Relaxed structures from a DFT study of these cases:
- Sn on Ga's site near the interface of amorphous Al2O3 on amorphous InGa3Zn2O8
- Sn on Ga's site with added H near the interface of amorphous Al2O3 on amorphous InGa3Zn2O8

They can include metastable forms and reference structures, such as a clean host or a free molecule. Learned potentials proposed many of the starting structures, and made any amorphous part.

A periodic cell (Al52Ga29In10O158SnZn20, net moment 1 μB), relaxed in HSE06:
270
Lattice="11 0 0 0 11 0 0 0 25.3497" pbc="T T T"
Ga 8.398 3.944 0.213
O 7.911 9.379 0.211
O 0.312 9.926 0.29
In 2.556 3.927 0.388
Zn 7.593 0.324 0.674
Zn 3.614 0.697 0.666
O 5.64 7.209 0.66
Ga 5.573 5.254 0.919
Ga 9.624 9.104 0.925
Ga 3.481 7.361 0.968
O 3.719 5.489 1.101
O 8.987 5.511 1.089
O 5.822 3.198 1.183
In 0.01 6.217 1.191
O 1.556 7.74 1.161
O 2.989 2.327 1.636
O 9.021 2.869 1.581
Zn 10.969 2.911 1.662
O 3.319 10.135 1.733
O 0.371 1.024 1.775
Zn 1.474 9.725 1.904
O 6.324 0.362 2.141
O 9.038 10.571 2.126
O 0.775 4.534 2.306
O 9.924 7.808 2.308
Ga 6.086 2.097 2.591
O 6.038 5.527 2.741
Zn 8.348 6.403 2.732
O 3.996 7.842 2.721
O 7.308 8.02 3.015
Ga 10.312 0.413 3.182
Zn 8.731 3.614 3.294
Ga 5.679 7.307 3.268
Ga 2.844 2.037 3.416
Ga 3.918 9.912 3.439
In 7.353 10.027 3.415
O 0.413 9.863 3.604
O 4.675 2.546 3.806
Zn 4.808 4.573 3.839
O 7.307 2.421 3.93
O 1.027 6.796 3.887
Ga 10.751 8.105 3.943
Ga 1.307 4.888 4.031
O 2.907 0.383 4.108
O 9.988 1.889 4.32
O 8.719 5.223 4.263
Zn 2.882 7.198 4.282
O 5.508 9.819 4.334
O 1.793 3.02 4.504
O 3.159 5.264 4.616
O 8.678 10.685 4.915
O 3.111 8.956 5.005
O 5.281 7.259 5.098
Zn 1.706 10.306 5.121
Ga 8.284 1.511 5.272
Ga 5.467 2.426 5.522
O 5.896 4.24 5.567
O 10.007 7.988 5.584
O 0.535 4.757 5.761
Zn 10.622 3.026 5.872
Ga 4.835 8.926 5.938
O 6.622 1.153 6.1
In 7.789 4.987 6.132
Zn 4.813 5.885 6.293
In 2.432 3.871 6.436
O 8.691 2.897 6.557
Zn 10.752 6.368 6.575
In 9.043 9.492 6.64
O 4.009 2.448 6.669
O 0.677 10.295 6.673
O 4.679 10.508 6.993
O 7.011 9.072 7.093
O 0.922 2.557 7.386
O 9.174 5.704 7.404
Ga 6.485 10.855 7.495
O 3.603 5.131 7.611
O 6.296 5.937 7.598
O 1.218 7.13 7.588
Zn 1.459 0.692 7.662
O 4.296 8.074 7.673
Ga 0.763 8.839 7.911
O 8.468 0.256 7.954
Ga 4.378 1.894 8.37
Zn 2.902 6.809 8.537
O 10.03 9.176 8.475
In 7.972 2.341 8.607
Ga 3.908 9.793 8.569
O 6.083 1.3 8.732
In 6.21 7.785 8.706
O 3.092 0.698 8.785
Ga 5.278 4.855 8.835
O 2.135 9.371 8.972
Ga 0.286 2.729 9.15
Zn 8.87 5.359 9.222
O 6.998 4.162 9.412
O 0.193 0.82 9.458
O 4.338 3.319 9.538
O 9.611 3.29 9.539
O 5.579 9.734 9.528
Ga 9.557 10.719 9.541
O 4.657 6.354 9.798
O 1.489 3.928 9.87
O 7.58 7.03 10.1
Zn 1.875 10.998 10.259
Zn 6.327 0.279 10.534
O 8.277 0.947 10.453
O 10.06 6.305 10.499
Ga 2.994 3.293 10.788
O 2.194 6.852 10.889
O 9.674 9.456 11.042
Ga 9.008 7.695 11.073
Zn 7.026 5.284 11.164
In 0.663 5.332 11.258
O 2.989 9.853 11.329
O 2.475 1.662 11.443
Ga 4.005 6.317 11.557
In 9.246 2.352 11.714
O 3.382 4.558 12.046
Ga 2.243 8.38 12.01
O 5.426 1.011 12.088
O 8.263 4.19 12.143
O 0.005 3.369 12.162
O 10.603 0.629 12.392
O 5.723 6.048 12.362
Zn 3.744 0.194 12.486
Ga 1.181 1.477 12.778
Ga 10.285 9.813 12.776
O 8.5 7.902 12.855
O 3.618 7.576 13.001
O 0.668 8.444 13.055
O 0.501 5.616 13.323
Sn 6.571 8.295 13.257
Zn 4.77 4.531 13.398
Ga 6.377 1.595 13.53
O 2.108 0.033 13.569
O 8.265 1.714 13.627
O 6.259 3.443 13.798
Al 0.148 3.987 13.925
Al 7.918 4.145 13.851
O 6.61 10.227 13.95
O 1.258 2.623 14.134
Al 0.674 7.066 14.257
O 9.756 10.121 14.524
O 9.51 3.9 14.649
O 7.533 5.639 14.803
Al 3.765 7.475 14.837
Ga 9.339 0.903 14.951
O 4.274 5.663 14.989
O 5.808 7.622 15.083
O 2.119 6.74 15.172
O 3.43 9.258 15.178
Al 2.108 10.457 15.205
O 5.559 1.368 15.251
O 10.353 7.28 15.363
O 3.272 3.404 15.61
Al 6.445 10.865 15.558
Al 5.91 5.82 15.686
O 0.811 4.261 15.834
Al 2.593 5.077 15.797
Al 8.785 6.517 15.789
Al 1.62 2.519 15.872
Al 10.021 8.99 15.949
O 2.356 0.928 16.119
O 10.522 1.854 16.062
O 8.336 8.251 16.132
O 0.745 9.634 16.06
O 8.046 0.294 16.178
Al 4.798 2.739 16.205
Al 9.88 3.556 16.442
O 5.86 4.165 16.532
O 5.747 9.735 16.646
Al 6.7 8.233 16.813
Al 4.094 9.269 16.838
O 9.05 5.171 16.95
O 4.092 7.545 17.006
O 8.152 2.854 17.051
O 6.792 6.41 17.193
Al 7.389 4.409 17.4
O 2.62 5.28 17.561
Al 8.019 1.233 17.677
O 4.403 1.959 17.718
O 2.953 10.17 17.692
O 1.642 2.575 17.801
Al 1.209 9.618 17.802
Al 2.785 1.014 17.95
Al 2.912 6.916 18.145
O 10.434 3.497 18.235
O 1.492 7.946 18.245
O 10.305 9.131 18.152
O 6.589 0.586 18.439
Al 1.293 4.333 18.366
Al 0.034 1.813 18.527
O 6.97 8.521 18.549
O 0.992 0.219 18.595
O 9.468 0.86 18.588
O 0.237 5.739 18.625
Al 9.584 5.069 18.978
Al 7.365 6.82 18.989
Al 10.858 7.444 18.985
O 7.606 4.799 19.112
O 9.11 6.863 19.1
Al 5.211 1.531 19.263
Al 9.593 10.273 19.381
Al 6.467 9.999 19.538
O 4.766 9.347 19.603
O 3.47 0.924 19.709
O 3.564 6.769 19.759
O 2.006 4.252 20.08
O 6.059 6.431 20.127
O 0.595 1.915 20.248
O 6.08 2.886 20.158
O 8.105 10.16 20.259
Al 1.107 0.173 20.484
Al 6.241 4.682 20.548
Al 4.987 7.83 20.589
O 2.189 9.739 20.607
O 5.768 0.439 20.698
O 9.89 4.711 20.699
O 0.286 7.496 20.705
Al 3.867 10.445 20.699
Al 3.055 5.495 20.838
O 10.574 10.331 20.801
Al 1.432 3.031 21.249
O 4.479 4.587 21.393
O 6.374 8.711 21.43
Al 6.688 1.787 21.504
Al 1.825 8.16 21.542
Al 0.163 5.822 21.556
O 1.922 6.267 21.935
O 3.711 8.218 21.858
Al 7.748 9.617 21.903
O 8.364 2.355 21.961
O 7.296 4.878 22.036
Al 8.967 4.199 22.14
O 1.116 0.437 22.28
O 2.802 2.452 22.266
O 0.548 3.997 22.39
O 3.994 10.916 22.508
Al 10.75 10.206 22.606
Al 4.25 3.38 22.662
O 9.219 9.076 22.728
O 7.231 0.138 22.849
O 9.912 6.031 22.802
O 5.735 2.445 22.854
O 0.936 8.856 23.045
Al 2.584 0.833 23.056
Al 6.686 5.79 23.431
O 5.126 6.433 23.364
Al 8.579 1.417 23.471
Al 9.373 7.49 23.545
Al 4.326 7.943 23.461
Al 5.486 10.844 23.499
O 10.056 0.501 23.888
O 9.35 3.735 23.922
O 7.689 7.145 23.994
Al 0.113 3.98 24.056
O 5.535 9.163 24.069
O 4.147 3.509 24.414
O 3.011 8.066 24.622
O 2.165 0.57 24.706
Al 5.79 2.596 24.768
O 6.731 4.616 24.816
Al 1.175 8.433 24.784
O 5.191 0.873 24.893
O 7.606 1.934 24.863
O 1.004 5.17 24.979
O 10.384 7.739 24.98
Al 6.698 8.22 25.034
O 0.585 2.617 25.074
Al 0.466 0.779 25.249

A periodic cell (Al52Ga29In10O158SnZn20, charge -1), relaxed in HSE06:
270
Lattice="11 0 0 0 11 0 0 0 25.3497" pbc="T T T"
Ga 8.406 3.949 0.214
O 7.917 9.381 0.216
O 0.322 9.929 0.286
In 2.562 3.926 0.382
Zn 7.607 0.334 0.672
Zn 3.627 0.691 0.663
O 5.66 7.199 0.69
Ga 5.575 5.244 0.926
Ga 9.634 9.105 0.919
Ga 3.479 7.357 0.97
O 3.721 5.488 1.098
O 8.994 5.51 1.099
O 5.824 3.194 1.183
In 0.014 6.218 1.186
O 1.556 7.74 1.159
O 2.998 2.324 1.626
O 9.025 2.867 1.578
Zn 10.971 2.911 1.657
O 3.332 10.118 1.715
O 0.378 1.025 1.772
Zn 1.484 9.73 1.901
O 6.322 0.365 2.126
O 9.047 10.576 2.115
O 0.78 4.533 2.295
O 9.929 7.809 2.299
Ga 6.077 2.096 2.596
Zn 8.359 6.39 2.749
O 3.997 7.831 2.72
O 6.036 5.508 2.751
O 7.317 8.006 3.018
Ga 10.316 0.414 3.182
Zn 8.736 3.591 3.304
Ga 5.683 7.294 3.256
Ga 2.847 2.042 3.408
Ga 3.93 9.891 3.427
In 7.355 10.02 3.385
O 0.421 9.864 3.594
O 4.671 2.547 3.814
O 7.304 2.409 3.926
Zn 4.816 4.576 3.878
O 1.036 6.797 3.872
Ga 10.762 8.106 3.93
Ga 1.305 4.887 4.024
O 2.927 0.38 4.072
O 9.971 1.885 4.313
O 8.702 5.201 4.274
Zn 2.889 7.195 4.301
O 5.523 9.798 4.311
O 1.787 3.017 4.492
O 3.148 5.259 4.624
O 8.664 10.68 4.894
O 3.135 8.954 4.994
O 5.28 7.233 5.086
Zn 1.744 10.314 5.105
Ga 8.254 1.496 5.281
Ga 5.431 2.406 5.548
O 9.971 7.963 5.543
O 5.873 4.22 5.597
O 0.509 4.752 5.739
Zn 10.598 3.019 5.861
Ga 4.888 8.916 5.94
O 6.591 1.133 6.103
In 7.763 4.969 6.147
Zn 4.783 5.91 6.329
In 2.405 3.883 6.442
O 8.671 2.876 6.559
Zn 10.72 6.357 6.566
In 8.949 9.442 6.585
O 0.692 10.316 6.626
O 3.966 2.444 6.68
O 6.916 9.044 7.025
O 4.631 10.516 6.957
O 0.897 2.559 7.359
O 9.152 5.692 7.411
O 1.213 7.129 7.522
Ga 6.427 10.836 7.534
Zn 1.453 0.7 7.642
O 3.572 5.133 7.624
O 6.278 5.933 7.611
O 4.279 8.064 7.663
Ga 0.739 8.839 7.828
O 8.398 0.218 7.943
Ga 4.336 1.909 8.391
O 9.996 9.155 8.351
Ga 3.864 9.791 8.523
In 7.941 2.328 8.617
Zn 2.847 6.819 8.59
O 6.044 1.326 8.732
In 6.171 7.767 8.743
O 3.066 0.689 8.787
Ga 5.243 4.855 8.856
O 2.095 9.358 8.923
Ga 0.242 2.721 9.119
Zn 8.83 5.375 9.24
O 0.158 0.815 9.402
O 6.967 4.149 9.404
O 5.591 9.777 9.432
O 9.576 3.281 9.528
Ga 9.543 10.697 9.474
O 4.291 3.323 9.568
O 1.446 3.911 9.831
O 4.624 6.371 9.784
O 7.585 7.044 10.117
Zn 1.807 10.957 10.238
O 8.249 0.929 10.44
Zn 6.3 0.288 10.532
O 10.045 6.282 10.513
Ga 2.914 3.258 10.794
O 2.166 6.829 10.814
O 9.822 9.459 10.879
Ga 9.051 7.743 11.016
Zn 7.002 5.154 11.2
In 0.66 5.306 11.26
O 2.959 9.823 11.28
O 2.4 1.617 11.426
Ga 3.97 6.245 11.556
In 9.247 2.298 11.725
Ga 2.206 8.35 11.965
O 5.403 0.96 12.1
O 3.214 4.518 12.07
O 0.012 3.335 12.159
O 8.276 4.12 12.169
O 5.615 5.781 12.286
Zn 3.696 0.178 12.438
O 10.518 0.576 12.413
Ga 1.11 1.421 12.782
O 8.703 8.275 12.797
Ga 10.119 9.695 12.778
O 3.569 7.524 12.947
O 0.666 8.422 13.039
Sn 6.577 8.627 13.13
O 0.513 5.598 13.322
Zn 4.707 4.399 13.377
O 2.098 0.016 13.556
Ga 6.374 1.461 13.596
O 8.29 1.833 13.733
O 6.219 3.339 13.794
Al 0.157 3.97 13.918
Al 7.918 3.972 13.883
O 6.723 10.509 14.065
O 1.202 2.562 14.157
Al 0.696 7.062 14.24
O 9.803 10.168 14.583
O 9.548 3.904 14.681
O 7.558 5.562 14.784
Al 3.8 7.461 14.761
Ga 9.376 0.928 15.004
O 4.28 5.654 14.954
O 5.819 7.643 15.071
O 3.437 9.245 15.143
O 2.14 6.749 15.167
Al 2.106 10.445 15.188
O 10.365 7.278 15.339
O 5.552 1.41 15.374
O 3.264 3.408 15.601
Al 5.932 5.831 15.605
Al 8.794 6.505 15.746
Al 6.488 10.979 15.731
O 0.832 4.263 15.847
Al 2.61 5.093 15.795
Al 1.623 2.513 15.883
Al 10.034 8.986 15.944
O 2.359 0.914 16.122
O 8.347 8.242 16.106
O 0.776 9.606 16.073
O 10.552 1.866 16.166
Al 4.793 2.786 16.237
O 8.122 0.327 16.278
Al 9.925 3.599 16.458
O 5.858 4.197 16.529
Al 6.681 8.214 16.737
O 5.746 9.745 16.65
Al 4.095 9.259 16.792
O 9.091 5.21 16.959
O 4.123 7.555 17.041
O 8.174 2.912 17.065
O 6.824 6.4 17.161
Al 7.397 4.474 17.371
O 2.634 5.293 17.566
Al 8.065 1.313 17.727
O 2.992 10.166 17.702
O 4.38 2.019 17.758
O 1.663 2.582 17.808
Al 1.238 9.62 17.805
Al 2.797 1.016 17.951
Al 2.938 6.928 18.157
O 10.319 9.144 18.167
O 10.462 3.524 18.256
O 1.511 7.953 18.267
O 6.586 0.635 18.393
Al 1.306 4.345 18.367
Al 0.052 1.823 18.502
O 6.969 8.536 18.49
O 1.01 0.221 18.591
O 9.472 0.894 18.67
O 0.256 5.757 18.652
Al 9.592 5.092 18.975
Al 7.378 6.85 18.951
Al 10.87 7.463 18.992
O 7.621 4.822 19.101
O 9.12 6.888 19.113
Al 5.205 1.57 19.274
Al 6.48 10.05 19.42
Al 9.588 10.271 19.39
O 3.487 0.918 19.722
O 4.828 9.356 19.663
O 3.577 6.786 19.78
O 2.024 4.257 20.083
O 6.079 6.453 20.103
O 0.616 1.918 20.239
O 6.093 2.918 20.157
O 8.078 10.098 20.239
Al 1.109 0.179 20.48
Al 6.269 4.713 20.53
Al 5.022 7.833 20.632
O 2.197 9.743 20.608
O 5.817 0.47 20.674
O 9.89 4.725 20.7
O 0.29 7.516 20.716
Al 3.875 10.443 20.705
Al 3.063 5.504 20.84
O 10.568 10.346 20.809
Al 1.442 3.036 21.243
O 4.495 4.61 21.397
Al 6.698 1.818 21.497
Al 0.164 5.835 21.545
Al 1.835 8.162 21.545
O 6.368 8.615 21.596
O 1.921 6.267 21.936
O 3.71 8.222 21.875
Al 7.731 9.589 21.901
O 8.373 2.359 21.968
O 7.304 4.894 22.037
Al 8.979 4.216 22.147
O 1.13 0.438 22.278
O 2.817 2.461 22.264
O 0.548 3.992 22.386
O 4.018 10.924 22.502
Al 10.756 10.206 22.606
Al 4.263 3.398 22.659
O 9.222 9.078 22.724
O 9.918 6.04 22.799
O 7.238 0.122 22.855
O 5.748 2.463 22.85
Al 2.6 0.839 23.05
O 0.946 8.862 23.047
Al 6.69 5.796 23.437
O 5.124 6.428 23.406
Al 8.574 1.393 23.462
Al 9.373 7.495 23.543
Al 4.342 7.95 23.471
Al 5.5 10.833 23.509
O 10.063 0.499 23.885
O 9.357 3.76 23.927
O 7.699 7.138 24.02
Al 0.12 3.983 24.052
O 5.517 9.172 24.133
O 4.155 3.516 24.411
O 3.014 8.06 24.624
O 2.177 0.576 24.7
Al 5.8 2.605 24.763
O 6.737 4.609 24.817
Al 1.182 8.433 24.782
O 5.196 0.885 24.883
O 7.617 1.932 24.855
O 1.012 5.171 24.974
O 10.391 7.742 24.974
O 0.59 2.617 25.069
Al 6.703 8.215 25.053
Al 0.477 0.781 25.243

A periodic cell (Al52Ga30In10O158Zn20), relaxed in r2SCAN:
270
Lattice="11 0 0 0 11 0 0 0 25.3497" pbc="T T T"
O 7.914 9.391 0.208
Ga 8.368 3.923 0.268
O 0.328 9.933 0.292
In 2.548 3.924 0.415
Zn 7.587 0.334 0.622
Zn 3.652 0.678 0.675
O 5.648 7.197 0.7
Ga 5.571 5.243 0.933
Ga 9.632 9.118 0.923
Ga 3.469 7.361 0.993
O 3.716 5.486 1.136
O 8.989 5.496 1.089
O 5.844 3.208 1.186
In 0.017 6.223 1.202
O 1.552 7.75 1.182
O 3.024 2.302 1.634
O 9.037 2.841 1.607
Zn 10.976 2.902 1.709
O 3.33 10.104 1.714
O 0.402 1.023 1.805
Zn 1.48 9.721 1.925
O 6.311 0.362 2.099
O 9.046 10.587 2.106
O 0.825 4.521 2.274
O 9.908 7.804 2.299
Ga 6.064 2.088 2.594
Zn 8.345 6.381 2.744
O 3.985 7.827 2.749
O 6.051 5.502 2.762
O 7.313 8.003 3.01
Ga 10.309 0.402 3.202
Zn 8.738 3.591 3.325
Ga 5.68 7.288 3.27
Ga 2.827 2.016 3.411
Ga 3.912 9.877 3.437
In 7.345 10.027 3.373
O 0.409 9.847 3.61
O 4.654 2.535 3.813
O 7.29 2.41 3.93
Zn 4.797 4.566 3.852
O 1.011 6.781 3.865
Ga 10.734 8.093 3.941
Ga 1.299 4.875 4.024
O 2.893 0.356 4.094
O 9.964 1.898 4.31
O 8.725 5.21 4.277
Zn 2.86 7.19 4.319
O 5.51 9.82 4.327
O 1.764 3.001 4.49
O 3.142 5.255 4.623
O 8.677 10.682 4.885
O 3.112 8.942 5.021
O 5.301 7.24 5.104
Zn 1.713 10.299 5.138
Ga 8.252 1.496 5.277
Ga 5.432 2.409 5.539
O 5.86 4.226 5.585
O 9.953 7.942 5.564
O 0.497 4.746 5.746
Zn 10.59 3.016 5.85
Ga 4.875 8.919 5.948
O 6.593 1.136 6.112
In 7.751 4.99 6.151
Zn 4.763 5.894 6.299
In 2.394 3.859 6.442
O 8.668 2.885 6.555
Zn 10.701 6.337 6.567
In 8.962 9.457 6.6
O 0.598 10.285 6.629
O 3.963 2.429 6.674
O 6.905 9.05 7.034
O 4.614 10.523 6.972
O 0.873 2.521 7.35
O 9.143 5.694 7.445
O 1.192 7.104 7.53
Ga 6.414 10.84 7.524
Zn 1.421 0.659 7.625
O 3.569 5.122 7.612
O 6.261 5.941 7.602
O 4.244 8.07 7.665
O 8.396 0.216 7.943
Ga 0.695 8.807 7.851
Ga 4.32 1.9 8.389
O 9.959 9.123 8.422
Ga 3.834 9.79 8.536
In 7.921 2.328 8.591
Zn 2.836 6.802 8.56
O 6.026 1.309 8.747
In 6.142 7.773 8.735
O 3.027 0.697 8.779
Ga 5.228 4.847 8.832
O 2.05 9.373 8.918
Ga 0.222 2.712 9.103
Zn 8.806 5.36 9.265
O 0.117 0.803 9.437
O 6.956 4.147 9.392
O 9.558 3.274 9.545
O 5.547 9.761 9.478
Ga 9.502 10.677 9.503
O 4.285 3.32 9.573
O 1.416 3.929 9.797
O 4.579 6.364 9.756
O 7.49 7.033 10.173
Zn 1.775 10.98 10.225
O 8.226 0.907 10.449
Zn 6.294 0.265 10.531
O 9.962 6.292 10.573
Ga 2.882 3.282 10.765
O 2.108 6.839 10.784
O 9.698 9.44 10.976
Ga 8.925 7.723 11.092
Zn 6.967 5.17 11.181
In 0.623 5.321 11.258
O 2.926 9.842 11.253
O 2.408 1.63 11.406
Ga 3.946 6.251 11.516
In 9.24 2.31 11.683
Ga 2.154 8.362 11.91
O 5.41 0.936 12.116
O 8.254 4.125 12.138
O 3.137 4.541 12.068
O 0.009 3.349 12.152
O 5.566 5.747 12.27
Zn 3.699 0.169 12.415
O 10.511 0.603 12.469
Ga 1.125 1.453 12.76
O 3.573 7.577 12.848
Ga 10.16 9.728 12.792
O 8.608 8.188 12.912
O 0.634 8.439 13.052
Zn 4.65 4.377 13.337
O 0.442 5.64 13.347
O 2.096 0.019 13.523
Ga 6.362 1.522 13.561
O 8.25 1.798 13.699
O 6.204 3.387 13.81
Al 0.161 3.985 13.911
Al 7.923 4.003 13.852
O 1.248 2.598 14.128
Ga 7.291 8.605 14.101
O 6.719 10.328 14.089
Al 0.653 7.091 14.287
Al 3.821 7.494 14.606
O 9.751 10.132 14.586
O 9.544 3.859 14.66
O 7.592 5.597 14.73
O 4.291 5.706 14.921
Ga 9.387 0.936 14.96
O 5.848 7.649 14.991
O 2.161 6.796 15.131
O 3.446 9.227 15.137
Al 2.136 10.468 15.156
O 5.565 1.382 15.309
O 10.335 7.322 15.447
Al 5.96 5.798 15.532
O 3.302 3.439 15.558
Al 6.5 10.963 15.712
O 0.858 4.281 15.832
Al 2.635 5.13 15.762
Al 8.758 6.501 15.802
Al 1.665 2.531 15.851
O 8.171 8.297 15.908
Al 10.055 9.046 16.03
O 0.801 9.652 16.042
O 2.419 0.937 16.086
O 10.576 1.85 16.119
O 8.138 0.319 16.248
Al 4.821 2.782 16.189
Al 9.927 3.568 16.439
O 5.883 4.199 16.485
O 5.743 9.764 16.661
Al 6.497 8.153 16.83
Al 4.096 9.284 16.78
O 9.101 5.173 16.942
O 8.175 2.886 17.045
O 6.894 6.383 17.105
O 4.327 7.605 17.152
Al 7.402 4.442 17.378
O 2.696 5.329 17.535
Al 8.075 1.29 17.715
O 4.429 2.033 17.723
O 3.013 10.195 17.689
O 1.694 2.592 17.781
Al 1.28 9.646 17.772
Al 2.835 1.046 17.933
O 10.283 9.148 18.052
O 10.473 3.505 18.231
Al 3.022 6.954 18.159
O 1.556 7.971 18.212
Al 1.361 4.357 18.335
O 6.6 0.618 18.375
Al 0.069 1.82 18.503
O 6.999 8.509 18.498
O 1.016 0.221 18.571
O 9.49 0.883 18.648
O 0.288 5.752 18.568
Al 9.631 5.078 18.931
Al 10.92 7.442 18.945
Al 7.412 6.823 18.984
O 9.16 6.889 19.047
O 7.648 4.821 19.093
Al 5.236 1.584 19.267
Al 6.48 10.04 19.421
Al 9.586 10.261 19.373
O 3.491 0.95 19.693
O 4.832 9.331 19.653
O 3.569 6.79 19.802
O 2.026 4.266 20.069
O 6.07 6.42 20.078
O 0.625 1.914 20.229
O 6.139 2.88 20.181
O 8.081 10.109 20.236
Al 1.128 0.17 20.469
Al 6.266 4.676 20.545
O 5.775 0.438 20.637
Al 5.033 7.821 20.643
O 2.234 9.752 20.593
O 9.926 4.763 20.663
O 0.324 7.506 20.675
Al 3.921 10.48 20.689
O 10.593 10.309 20.777
Al 3.066 5.501 20.857
Al 1.448 3.037 21.235
O 4.499 4.596 21.388
Al 1.861 8.178 21.544
Al 6.731 1.713 21.571
Al 0.177 5.846 21.555
O 6.41 8.567 21.572
O 8.41 2.389 21.945
O 3.723 8.21 21.89
Al 7.717 9.618 21.916
O 7.325 4.914 22.028
O 1.922 6.262 21.959
Al 8.999 4.247 22.098
O 1.127 0.44 22.267
O 2.814 2.466 22.263
O 0.528 3.978 22.38
O 4.015 10.931 22.502
Al 10.749 10.223 22.604
Al 4.264 3.398 22.671
O 9.221 9.099 22.736
O 7.14 0.14 22.779
O 9.898 6.006 22.811
O 5.759 2.485 22.858
O 0.944 8.866 23.038
Al 2.597 0.84 23.052
Al 6.693 5.798 23.436
O 5.112 6.396 23.407
Al 9.365 7.498 23.547
Al 4.333 7.922 23.489
Al 5.489 10.818 23.523
Al 8.813 1.751 23.562
O 10.11 0.574 23.915
O 9.376 3.621 23.92
O 7.695 7.141 24.029
Al 0.149 3.984 24.063
O 5.508 9.153 24.134
O 4.148 3.517 24.426
O 3.002 8.045 24.632
O 2.195 0.574 24.708
Al 5.797 2.61 24.76
O 6.748 4.611 24.81
Al 1.18 8.435 24.784
O 5.216 0.882 24.898
O 7.625 1.971 24.866
O 1.009 5.207 24.958
O 10.391 7.742 24.973
O 0.625 2.636 25.104
Al 6.699 8.216 25.07
Al 0.506 0.785 25.277
